Relaxed point defects in SrIn2O4 (Fd-3m)

Each is one defect in a periodic cell, named by the atoms that it adds and removes. Nearby atoms may have rearranged, and its site needn't be the most stable one. Unless it was free, the lattice is the bulk crystal's, which may come from another functional.

Sr in place of one In atom (In15O32Sr9, charge -1), relaxed in r2SCAN:
56
Lattice="0 0 9.4707 0 -9.4707 0 9.4707 0 0" pbc="T T T"
In 7.121 -7.071 0.005
In 2.397 -2.351 0.018
O 4.943 -7.314 0.103
O 2.14 -4.515 0.139
O 7 -9.261 0.195
O 0.192 -2.456 0.188
Sr 1.107 -8.377 1.101
Sr 5.933 -3.569 1.176
O 4.935 -9.323 2.136
O 0.105 -4.513 2.142
O 6.911 -7.226 2.208
O 2.2 -2.535 2.225
In 4.669 -7.15 2.294
O 4.441 -5.003 2.253
In 2.292 -4.78 2.317
In 7.102 -9.436 2.394
O 2.436 -7.017 2.438
In 9.464 -2.342 2.383
O 7.257 -2.169 2.55
O 9.281 -0.153 2.576
Sr 8.378 -5.929 3.549
Sr 3.567 -1.107 3.544
O 4.449 -7.226 4.445
O 2.24 -5.019 4.462
O 9.293 -2.168 4.572
O 7.276 -0.139 4.591
In 2.306 -7.175 4.67
Sr 4.702 -4.771 4.712
In 7.105 -2.348 4.758
In 9.446 -0.014 4.785
O 2.14 -9.367 4.935
O 0.132 -7.336 4.949
O 7.144 -4.521 4.942
O 4.948 -2.338 4.961
Sr 5.906 -8.28 5.929
Sr 1.167 -3.528 5.902
O 2.234 -7.277 6.912
O 0.203 -9.289 7.003
O 6.973 -2.517 6.957
In 0.03 -7.086 7.117
In 7.138 -4.712 7.106
In 4.774 -2.368 7.128
In 2.401 -0.008 7.107
O 4.969 -4.534 7.153
O 7.303 -6.92 7.274
O 9.346 -4.89 7.285
O 2.568 -2.21 7.287
O 4.6 -0.171 7.294
Sr 8.284 -1.165 8.297
Sr 3.528 -5.914 8.361
O 9.317 -6.893 9.301
O 7.31 -4.883 9.299
O 4.598 -2.179 9.331
O 2.585 -0.173 9.294
In 9.461 -4.679 9.451
In 4.788 -0.01 9.453

In in place of one O atom (In17O31Sr8, charge +1), loosely relaxed in r2SCAN:
56
Lattice="0 0 9.4707 0 -9.4707 0 9.4707 0 0" pbc="T T T"
O 5.056 -7.367 0.046
In 7.172 -7.024 0.088
O 0.01 -6.849 0.135
In 9.441 -4.566 0.07
Sr 0.417 -9.236 0.216
O 7.238 -9.248 0.209
O 0.211 -2.283 0.155
O 2.141 -4.465 0.253
Sr 5.927 -3.562 1.355
O 5.067 -9.423 2.1
In 1.709 -7.437 2.124
In 4.684 -7.236 2.239
O 0.061 -4.309 2.232
O 2.247 -2.408 2.219
O 6.868 -7.199 2.254
In 7.186 -9.365 2.429
O 4.373 -5.041 2.431
In 0.073 -2.184 2.422
In 2.254 -4.538 2.476
O 7.387 -2.053 2.498
O 0.048 -9.292 2.616
Sr 8.42 -5.959 3.517
Sr 3.559 -1 3.574
O 4.383 -7.033 4.439
O 2.533 -4.837 4.637
In 7.089 -2.388 4.626
O 9.309 -2.075 4.594
O 7.289 -0.123 4.621
In 4.731 -4.805 4.653
O 4.885 -2.604 4.742
O 6.912 -4.665 4.78
In 9.45 -9.391 4.911
O 2.153 -9.21 5.012
In 2.274 -6.983 4.974
O 0.083 -7.23 5.17
Sr 5.93 -8.128 5.909
Sr 1.135 -3.487 5.969
O 6.865 -2.715 6.731
O 4.884 -4.714 6.852
In 4.728 -2.477 6.985
O 2.246 -7.259 7.093
In 7.084 -4.822 7.06
In 2.506 -0.008 7.114
O 0.2 -9.33 7.181
O 4.733 -0.251 7.19
In 0.061 -7.033 7.293
O 2.611 -2.214 7.26
O 7.375 -6.946 7.394
O 9.309 -4.854 7.38
Sr 8.003 -1.391 8.113
Sr 3.57 -5.878 8.469
O 4.738 -2.281 9.219
O 7.274 -4.821 9.319
O 2.706 -0.209 9.272
In 4.892 -0.061 9.408
In 2.512 -2.364 9.466

In in place of one O atom (In17O31Sr8, charge +3), loosely relaxed in r2SCAN:
56
Lattice="0 0 9.4707 0 -9.4707 0 9.4707 0 0" pbc="T T T"
In 4.851 -9.443 0.02
In 0.021 -4.612 0.018
O 2.562 -9.407 0.085
Sr 0.149 -9.327 0.11
In 7.198 -7.014 0.064
O 0.077 -6.907 0.084
In 2.453 -2.268 0.072
O 7.137 -9.28 0.18
O 5.041 -7.269 0.201
O 2.19 -4.422 0.212
O 0.172 -2.33 0.178
Sr 5.942 -3.533 1.268
In 1.72 -7.727 1.851
O 5.035 -9.253 2.19
O 7.06 -7.212 2.24
O 0.199 -4.43 2.192
O 2.241 -2.405 2.249
In 7.196 -9.387 2.438
In 4.938 -7.1 2.362
In 2.358 -4.528 2.369
In 0.068 -2.27 2.434
O 0.108 -9.352 2.549
O 4.452 -5.012 2.454
O 7.377 -2.076 2.506
Sr 8.456 -5.886 3.585
Sr 3.584 -1.011 3.578
O 4.459 -7.011 4.46
O 2.452 -5.009 4.463
In 7.052 -2.406 4.638
O 9.296 -2.146 4.605
O 7.315 -0.154 4.61
In 4.693 -4.774 4.693
O 6.869 -4.651 4.799
O 4.809 -2.598 4.808
In 0.018 -9.447 4.862
O 2.194 -9.266 5.038
O 0.211 -7.277 5.04
In 2.369 -7.102 4.952
Sr 5.941 -8.205 5.943
Sr 1.255 -3.515 5.935
O 6.755 -2.717 6.738
O 4.809 -4.665 6.872
In 7.056 -4.818 7.045
O 0.165 -9.305 7.128
O 2.242 -7.243 7.07
In 4.65 -2.424 7.054
In 2.451 -9.413 7.194
In 0.067 -7.021 7.198
O 9.309 -4.845 7.307
O 4.634 -0.178 7.312
O 7.378 -6.943 7.368
O 2.522 -2.101 7.376
Sr 7.981 -1.466 8.035
Sr 3.568 -5.889 8.464
O 7.315 -4.833 9.288
O 4.639 -2.157 9.3

In in place of one O atom (In17O31Sr8, charge +5), relaxed in r2SCAN:
56
Lattice="0 0 9.4707 0 -9.4707 0 9.4707 0 0" pbc="T T T"
In 4.922 -9.455 0.011
O 9.401 -6.903 0.13
In 2.57 -2.297 0.088
Sr 0.522 -9.24 0.23
O 7.187 -9.242 0.222
O 5.063 -7.239 0.244
O 2.154 -4.43 0.177
O 0.162 -2.367 0.235
Sr 5.991 -3.671 1.286
O 5.062 -9.216 2.22
O 0.212 -4.969 2.189
O 7.186 -7.183 2.283
In 2.345 -4.571 2.329
O 2.133 -2.467 2.254
In 5.033 -7.082 2.381
In 9.255 -7.088 2.375
In 0.014 -2.248 2.395
In 7.152 -0.017 2.415
O 4.387 -5.051 2.453
O 7.36 -2.174 2.534
O 9.393 -9.335 2.565
Sr 3.534 -1.002 3.497
O 4.387 -7.029 4.417
O 2.337 -5.042 4.439
O 0.219 -7.289 4.501
Sr 8.966 -4.959 4.522
O 9.341 -2.345 4.555
O 7.351 -0.25 4.613
In 4.607 -4.771 4.707
In 6.926 -2.39 4.66
O 6.727 -4.662 4.802
O 4.713 -2.579 4.842
In 2.349 -7.157 4.901
In 0.011 -0.073 4.859
O 2.15 -9.319 5.041
Sr 5.991 -8.179 5.812
Sr 1.542 -3.396 6.039
O 6.828 -2.704 6.763
O 4.733 -4.638 6.897
O 2.144 -7.239 7.003
O 0.162 -9.243 7.101
O 9.367 -4.911 7.12
In 6.936 -4.806 7.077
In 4.74 -2.377 7.105
In 2.57 -9.398 7.176
In 0.027 -7.075 7.222
O 7.377 -6.93 7.289
O 4.761 -0.136 7.276
O 2.641 -2.046 7.442
Sr 8.02 -1.366 8.107
Sr 3.525 -5.964 8.464
O 7.362 -4.857 9.213
O 4.758 -2.192 9.347
In 7.153 -7.051 9.449
In 0.02 -4.606 9.394
O 2.769 -0.072 9.402

In in place of one O atom (In17O31Sr8, charge -1, atomic moments summing to 1.3 μB), loosely relaxed in r2SCAN:
56
Lattice="0 0 9.4707 0 -9.4707 0 9.4707 0 0" pbc="T T T"
In 7.189 -7.027 0.007
In 2.454 -2.295 0.03
O 2.137 -4.385 0.103
O 7.232 -9.285 0.185
O 0.196 -2.253 0.188
Sr 0.4 -9.082 0.389
Sr 5.951 -3.524 1.257
O 5.11 -9.436 2.119
In 2.109 -7.362 2.081
O 0.047 -4.365 2.149
O 6.973 -7.233 2.213
O 2.222 -2.461 2.244
In 4.825 -7.141 2.302
In 7.181 -9.45 2.444
In 2.32 -4.604 2.391
O 4.538 -4.882 2.516
In 0.015 -2.279 2.452
O 7.311 -2.161 2.57
O 9.338 -0.119 2.669
Sr 8.447 -5.952 3.522
Sr 3.542 -1.005 3.535
O 4.544 -6.952 4.558
O 2.526 -4.863 4.605
In 4.709 -4.766 4.705
In 7.043 -2.414 4.684
O 9.256 -2.184 4.672
O 7.259 -0.195 4.671
O 6.915 -4.642 4.823
O 4.826 -2.556 4.828
In 2.316 -7.085 4.855
In 9.447 -0.004 4.888
O 2.133 -9.39 5.084
O 0.049 -7.328 5.104
Sr 5.939 -8.2 5.952
Sr 1.231 -3.493 5.966
O 6.81 -2.666 6.806
O 4.83 -4.649 6.917
O 2.235 -7.237 6.997
In 7.053 -4.785 7.048
In 4.685 -2.43 7.045
In 2.453 -9.448 7.171
O 0.198 -9.284 7.218
In 0.026 -7.019 7.185
O 7.326 -6.897 7.3
O 9.276 -4.799 7.281
O 2.571 -2.163 7.319
O 4.674 -0.218 7.252
Sr 8.108 -1.37 8.098
Sr 3.531 -5.934 8.463
O 9.352 -6.801 9.343
O 7.275 -4.797 9.264
O 4.674 -2.211 9.262
O 2.671 -0.137 9.332
In 4.891 -0.019 9.441
O 5.12 -7.343 9.469
In 9.452 -4.581 9.467

In in place of one O atom (In17O31Sr8, charge -3), loosely relaxed in r2SCAN:
56
Lattice="0 0 9.4707 0 -9.4707 0 9.4707 0 0" pbc="T T T"
In 2.415 -2.311 0.017
O 7.207 -9.292 0.174
O 0.172 -2.254 0.202
Sr 0.415 -9.03 0.438
Sr 5.991 -3.475 1.201
In 2.147 -7.395 2.103
O 9.396 -4.389 2.103
O 5.103 -0.051 2.106
O 6.977 -7.253 2.186
O 2.196 -2.53 2.211
In 7.154 -9.466 2.425
In 4.83 -7.03 2.418
In 2.408 -4.684 2.382
In 9.466 -2.332 2.44
O 4.724 -4.71 2.635
O 7.292 -2.169 2.581
O 9.289 -0.188 2.645
Sr 8.403 -5.946 3.528
Sr 3.494 -1.034 3.49
O 4.76 -6.829 4.721
O 2.605 -4.804 4.69
In 7.05 -2.387 4.701
O 9.243 -2.213 4.664
O 7.272 -0.195 4.653
In 2.43 -7.1 4.781
In 4.753 -4.688 4.776
In 9.462 -0.016 4.834
O 6.983 -4.568 4.884
O 4.849 -2.456 4.894
O 9.439 -7.365 5.07
O 2.08 -0.163 5.115
Sr 5.983 -8.262 6.008
Sr 1.238 -3.477 5.974
O 2.217 -7.278 6.932
O 6.822 -2.617 6.851
O 4.857 -4.582 7.008
In 0.011 -7.03 7.13
In 7.057 -4.766 7.065
In 4.683 -2.393 7.082
O 0.169 -9.27 7.214
In 2.413 0.001 7.158
O 7.315 -6.883 7.279
O 9.262 -4.802 7.253
O 2.567 -2.167 7.326
O 4.637 -0.205 7.278
Sr 8.143 -1.347 8.124
Sr 3.492 -5.97 8.427
O 9.3 -6.823 9.271
O 7.277 -4.814 9.255
O 4.639 -2.182 9.279
O 2.629 -0.164 9.305
O 5.11 -7.361 9.354
O 2.085 -4.361 9.365
In 4.829 -9.463 9.464
In 7.158 -7.041 9.456
In 9.457 -4.635 9.456

In in place of one O atom (In17O31Sr8, charge +2, atomic moments summing to 0.6 μB), loosely relaxed in r2SCAN:
56
Lattice="0 0 9.4707 0 -9.4707 0 9.4707 0 0" pbc="T T T"
In 0.003 -4.581 0.045
In 2.511 -2.328 0.017
Sr 0.347 -9.314 0.148
O 5.052 -7.321 0.118
In 7.195 -7.028 0.091
O 7.205 -9.252 0.205
O 0.055 -6.891 0.16
O 2.171 -4.446 0.239
O 0.187 -2.317 0.162
Sr 5.963 -3.563 1.324
In 1.464 -7.416 2.045
O 5.053 -9.325 2.138
O 0.142 -4.382 2.22
O 2.243 -2.394 2.227
In 4.788 -7.172 2.29
O 6.955 -7.188 2.262
In 7.195 -9.365 2.435
O 4.41 -5.03 2.438
In 2.318 -4.515 2.417
In 0.065 -2.232 2.422
O 7.384 -2.062 2.511
O 0.044 -9.296 2.572
Sr 8.401 -5.888 3.585
Sr 3.577 -0.988 3.566
O 4.414 -7.035 4.44
O 2.477 -4.943 4.534
In 7.062 -2.383 4.643
O 9.304 -2.105 4.591
O 7.297 -0.134 4.626
In 4.698 -4.793 4.674
O 6.869 -4.644 4.812
O 4.837 -2.604 4.77
In 9.465 -9.416 4.883
O 2.169 -9.245 5.022
In 2.327 -7.061 4.959
O 0.159 -7.251 5.082
Sr 5.944 -8.145 5.928
Sr 1.2 -3.499 5.944
O 6.823 -2.719 6.744
O 4.845 -4.704 6.866
In 4.702 -2.461 7.013
O 0.176 -9.316 7.148
O 2.243 -7.266 7.078
In 7.075 -4.818 7.071
In 2.497 -0.001 7.142
In 0.069 -7.041 7.23
O 4.713 -0.224 7.232
O 9.332 -4.868 7.348
O 2.585 -2.184 7.302
O 7.394 -6.947 7.391
Sr 7.973 -1.387 8.097
Sr 3.559 -5.898 8.469
O 7.314 -4.837 9.311
O 4.726 -2.243 9.252
O 2.675 -0.137 9.339
In 4.881 -0.026 9.444

In in place of one O atom (In17O31Sr8, charge +4, atomic moments summing to 0.6 μB), loosely relaxed in r2SCAN:
56
Lattice="0 0 9.4707 0 -9.4707 0 9.4707 0 0" pbc="T T T"
In 4.936 -9.447 0.027
O 9.422 -6.871 0.042
O 2.153 -4.442 0.146
In 2.561 -2.3 0.084
Sr 0.517 -9.226 0.243
O 7.206 -9.244 0.222
O 0.188 -2.335 0.195
O 5.108 -7.223 0.264
Sr 6.003 -3.67 1.299
O 5.105 -9.202 2.234
O 0.124 -4.739 2.157
O 2.161 -2.498 2.245
O 7.306 -7.179 2.289
In 2.318 -4.624 2.301
In 5.085 -7.073 2.402
In 9.438 -7.081 2.383
In 0.014 -2.325 2.386
In 7.197 -0.007 2.43
O 4.39 -5.052 2.454
O 7.35 -2.172 2.544
O 9.406 -9.424 2.598
Sr 3.536 -1 3.469
O 4.383 -7.026 4.418
O 2.302 -5.04 4.434
Sr 8.919 -4.988 4.488
O 9.3 -2.369 4.576
O 7.328 -0.255 4.638
O 0.123 -7.318 4.731
In 4.564 -4.774 4.709
In 6.912 -2.391 4.67
In 2.312 -7.18 4.839
O 6.693 -4.661 4.811
O 4.687 -2.577 4.847
In 9.467 -0.106 4.877
O 2.146 -9.347 5.02
Sr 5.989 -8.17 5.816
Sr 1.525 -3.38 6.019
O 6.808 -2.704 6.773
O 4.707 -4.641 6.909
O 2.168 -7.245 6.963
O 0.191 -9.275 7.131
In 0.022 -7.076 7.14
O 9.333 -4.876 7.087
In 6.926 -4.804 7.083
In 4.73 -2.379 7.109
In 2.559 -9.399 7.167
O 7.362 -6.926 7.296
O 4.765 -0.132 7.289
O 2.642 -2.048 7.44
Sr 8.017 -1.349 8.109
Sr 3.513 -6.006 8.472
O 7.348 -4.837 9.212
In 0.012 -4.587 9.357
O 4.764 -2.189 9.356
O 2.773 -0.065 9.404
In 7.204 -7.044 9.463

In in place of one O atom (In17O31Sr8, charge -2, atomic moments summing to 0.7 μB), loosely relaxed in r2SCAN:
56
Lattice="0 0 9.4707 0 -9.4707 0 9.4707 0 0" pbc="T T T"
In 4.887 -9.458 0.003
O 5.131 -7.315 0.021
In 7.194 -7.012 0.004
In 2.443 -2.276 0.032
O 7.232 -9.269 0.196
O 0.182 -2.204 0.191
Sr 0.409 -9.037 0.428
Sr 5.979 -3.516 1.233
O 5.125 -9.413 2.147
In 2.192 -7.359 2.089
O 9.427 -4.359 2.082
O 7.03 -7.227 2.215
O 2.21 -2.518 2.223
In 2.322 -4.679 2.316
In 4.881 -7.087 2.365
In 9.468 -2.306 2.44
In 7.188 -9.447 2.457
O 4.643 -4.845 2.557
O 7.285 -2.151 2.575
O 9.331 -0.156 2.677
Sr 3.505 -1.01 3.497
Sr 8.462 -5.918 3.552
O 4.663 -6.909 4.596
O 2.525 -4.877 4.608
In 4.684 -4.742 4.726
In 7.026 -2.422 4.686
O 9.233 -2.242 4.664
O 7.265 -0.221 4.681
In 2.336 -7.167 4.796
O 6.907 -4.623 4.838
O 4.809 -2.52 4.855
In 9.448 -0.052 4.894
O 9.455 -7.387 5.1
O 2.092 -0.12 5.142
Sr 5.966 -8.229 5.966
Sr 1.274 -3.479 5.967
O 6.803 -2.649 6.82
O 2.232 -7.27 6.948
In 7.038 -4.781 7.036
O 4.819 -4.626 6.953
In 4.686 -2.409 7.071
In 2.44 -9.457 7.192
In 0.014 -7.025 7.152
O 9.257 -4.8 7.218
O 0.183 -9.276 7.259
O 7.309 -6.892 7.301
O 2.588 -2.148 7.343
O 4.673 -0.193 7.292
Sr 8.099 -1.349 8.116
Sr 3.494 -5.965 8.459
O 7.279 -4.788 9.231
O 9.346 -6.789 9.296
O 4.674 -2.174 9.293
In 9.451 -4.571 9.416
O 2.097 -4.328 9.398
O 2.666 -0.115 9.355

In in place of one Sr atom (In17O32Sr7, charge +1), loosely relaxed in r2SCAN:
56
Lattice="0 0 9.4707 0 -9.4707 0 9.4707 0 0" pbc="T T T"
In 4.719 -9.447 0.023
In 7.125 -7.125 0.019
In 0.025 -4.75 0.019
In 2.342 -2.343 0.031
O 6.925 -9.288 0.168
O 4.917 -7.269 0.157
O 2.19 -4.544 0.182
O 0.17 -2.54 0.166
In 1.183 -8.296 1.179
Sr 5.932 -3.562 1.195
O 4.92 -9.285 2.186
O 6.929 -7.251 2.191
O 0.163 -4.548 2.19
O 2.196 -2.538 2.206
In 7.121 -9.431 2.338
In 4.726 -7.12 2.338
In 0.025 -2.342 2.335
O 2.402 -7.076 2.395
In 2.34 -4.743 2.35
O 9.434 -0.033 2.384
O 4.512 -4.951 2.507
O 7.315 -2.139 2.51
Sr 8.32 -5.939 3.54
Sr 3.544 -1.155 3.525
O 4.515 -6.958 4.513
O 2.502 -4.955 4.52
O 9.316 -2.146 4.515
O 7.312 -0.129 4.521
In 0.024 -9.448 4.717
In 2.349 -7.132 4.719
In 4.726 -4.743 4.723
In 7.107 -2.355 4.722
O 2.195 -9.31 4.917
O 0.181 -7.287 4.922
O 6.934 -4.572 4.887
O 4.896 -2.54 4.899
Sr 5.913 -8.267 5.924
Sr 1.186 -3.533 5.907
O 0.174 -9.309 6.928
O 2.211 -7.284 6.924
O 4.905 -4.58 6.93
O 6.929 -2.546 6.921
In 2.344 -9.453 7.119
In 0.033 -7.134 7.122
In 7.119 -4.743 7.102
In 4.729 -2.363 7.11
O 7.331 -6.952 7.313
O 9.348 -4.949 7.309
O 2.523 -2.158 7.323
O 4.528 -0.148 7.319
Sr 3.526 -5.925 8.305
Sr 8.289 -1.17 8.3
O 7.327 -4.948 9.315
O 4.53 -2.159 9.335
O 9.445 -7.084 9.43
O 2.393 -0.036 9.437

In in place of one Sr atom (In17O32Sr7, charge -1), relaxed in r2SCAN:
56
Lattice="0 0 9.4707 0 -9.4707 0 9.4707 0 0" pbc="T T T"
In 4.724 -9.451 0.018
In 7.133 -7.116 0.013
In 0.023 -4.743 0.009
In 2.352 -2.336 0.03
O 4.931 -7.261 0.148
O 6.927 -9.29 0.164
O 2.197 -4.529 0.175
O 0.165 -2.536 0.163
In 1.188 -8.285 1.181
Sr 5.933 -3.57 1.194
O 4.933 -9.288 2.192
O 6.924 -7.24 2.197
O 0.15 -4.537 2.192
O 2.198 -2.546 2.219
In 7.129 -9.434 2.347
In 4.724 -7.115 2.338
In 2.339 -4.749 2.349
In 0.015 -2.34 2.344
O 2.435 -7.046 2.423
O 9.407 -0.06 2.432
O 4.523 -4.937 2.513
O 7.293 -2.156 2.517
Sr 8.322 -5.933 3.546
Sr 3.549 -1.15 3.527
O 4.53 -6.957 4.521
O 2.505 -4.948 4.53
O 9.298 -2.171 4.536
O 7.288 -0.147 4.545
In 0.018 -9.456 4.719
In 2.352 -7.135 4.714
In 4.719 -4.747 4.725
In 7.097 -2.361 4.722
O 2.201 -9.323 4.93
O 0.174 -7.285 4.93
O 6.923 -4.578 4.883
O 4.88 -2.543 4.899
Sr 5.911 -8.266 5.922
Sr 1.199 -3.533 5.902
O 0.17 -9.313 6.927
O 2.22 -7.278 6.914
O 4.893 -4.588 6.935
O 6.922 -2.547 6.922
In 2.353 -9.456 7.126
In 0.032 -7.125 7.122
In 7.114 -4.743 7.096
In 4.727 -2.37 7.109
O 7.319 -6.947 7.295
O 9.337 -4.926 7.281
O 2.531 -2.174 7.312
O 4.555 -0.163 7.299
Sr 3.519 -5.928 8.317
Sr 8.28 -1.174 8.291
O 7.312 -4.926 9.298
O 4.557 -2.177 9.326
O 9.42 -7.033 9.397
O 2.444 -0.064 9.407
